Relaxed surfaces of MoC (I41md)

Miller indices refer to the conventional cell with roughly a = 2.9 Å, c = 10.1 Å. A slab's termination, or an adsorbate's site, needn't be the most stable one. Unless it was free, the lattice is the bulk crystal's, which may come from another functional.

A (001) slab (24 C and 24 Mo atoms), relaxed in r2SCAN with the first 24 atoms held:
48
Lattice="5.7298 0 0 -2.8649 5.7298 0 0 0 29.7016" pbc="T T F"
C 1.432 1.432 12.331
C 4.297 1.432 12.331
C -1.432 4.297 12.331
C 1.432 4.297 12.331
Mo 0 0 13.16
Mo 2.865 0 13.16
Mo 0 2.865 13.16
Mo 2.865 2.865 13.16
C 0 1.432 14.851
C 2.865 1.432 14.851
C 0 4.297 14.851
C 2.865 4.297 14.851
Mo 1.432 0 15.68
Mo 4.297 0 15.68
Mo -1.432 2.865 15.68
Mo 1.432 2.865 15.68
C 0 0 17.371
C 2.865 0 17.371
C 0 2.865 17.371
C 2.865 2.865 17.371
Mo 1.432 1.432 18.201
Mo 4.297 1.432 18.201
Mo -1.432 4.297 18.201
Mo 1.432 4.297 18.201
C 2.864 2.806 7.548
C -0.001 2.922 7.548
C 2.864 5.729 7.457
Mo 1.397 1.468 8.125
Mo 4.331 1.468 8.125
Mo -1.467 4.26 8.126
Mo 1.467 4.26 8.125
C 4.281 -0.001 9.773
C -1.432 2.864 9.836
C 1.433 2.864 9.835
C -1.416 5.729 9.772
Mo 2.866 1.426 10.64
Mo 0.001 4.302 10.64
Mo 0.001 1.426 10.651
Mo 2.866 4.303 10.651
C -1.432 2.864 19.819
C 4.298 0.021 19.942
C 1.433 2.863 19.915
C -1.432 5.706 19.942
Mo -0.003 1.437 20.624
Mo 2.868 1.437 20.624
Mo -0.002 4.29 20.624
Mo 2.868 4.29 20.624
C -1.432 2.863 21.396
